Relaxed crystal structures

Li2Cu2TeO6 (C2/m), relaxed in r2SCAN:
{"group": "C2/m", "cell": {"a": 5.685, "b": 8.594, "c": 5.355, "beta": 115.69}, "sites": [["Te", "2a", 0, 0, 0], ["Cu", "4g", 0, 0.6635, 0], ["Li", "4h", 0, 0.2003, 0.5], ["O", "8j", 0.1932, 0.1662, 0.2447], ["O", "4i", 0.762, 0, 0.1791]]}

Ba2Cu2ThO6 (I4/mmm), relaxed in r2SCAN:
{"group": "I4/mmm", "cell": {"a": 3.919, "c": 20.878}, "sites": [["Th", "2a", 0, 0, 0], ["Ba", "4e", 0, 0, 0.1829], ["Cu", "4e", 0, 0, 0.5907], ["O", "8g", 0, 0.5, 0.0687], ["O", "4e", 0, 0, 0.6914]]}

CaLa2Cu2O6 (I4/mmm), relaxed in r2SCAN:
{"group": "I4/mmm", "cell": {"a": 3.929, "c": 19.015}, "sites": [["Ca", "2a", 0, 0, 0], ["La", "4e", 0, 0, 0.1815], ["Cu", "4e", 0, 0, 0.5789], ["O", "8g", 0, 0.5, 0.0814], ["O", "4d", 0, 0.5, 0.25]]}

CaLa2Cu2O6 (I4mm), relaxed in r2SCAN:
{"group": "I4mm", "cell": {"a": 3.842, "c": 19.507}, "sites": [["La", "2a", 0, 0, 0], ["La", "2a", 0, 0, 0.1874], ["Ca", "2a", 0, 0, 0.8237], ["Cu", "2a", 0, 0, 0.5936], ["Cu", "2a", 0, 0, 0.4084], ["O", "4b", 0, 0.5, 0.0862], ["O", "4b", 0, 0.5, 0.9195], ["O", "2a", 0, 0, 0.707], ["O", "2a", 0, 0, 0.2995]]}
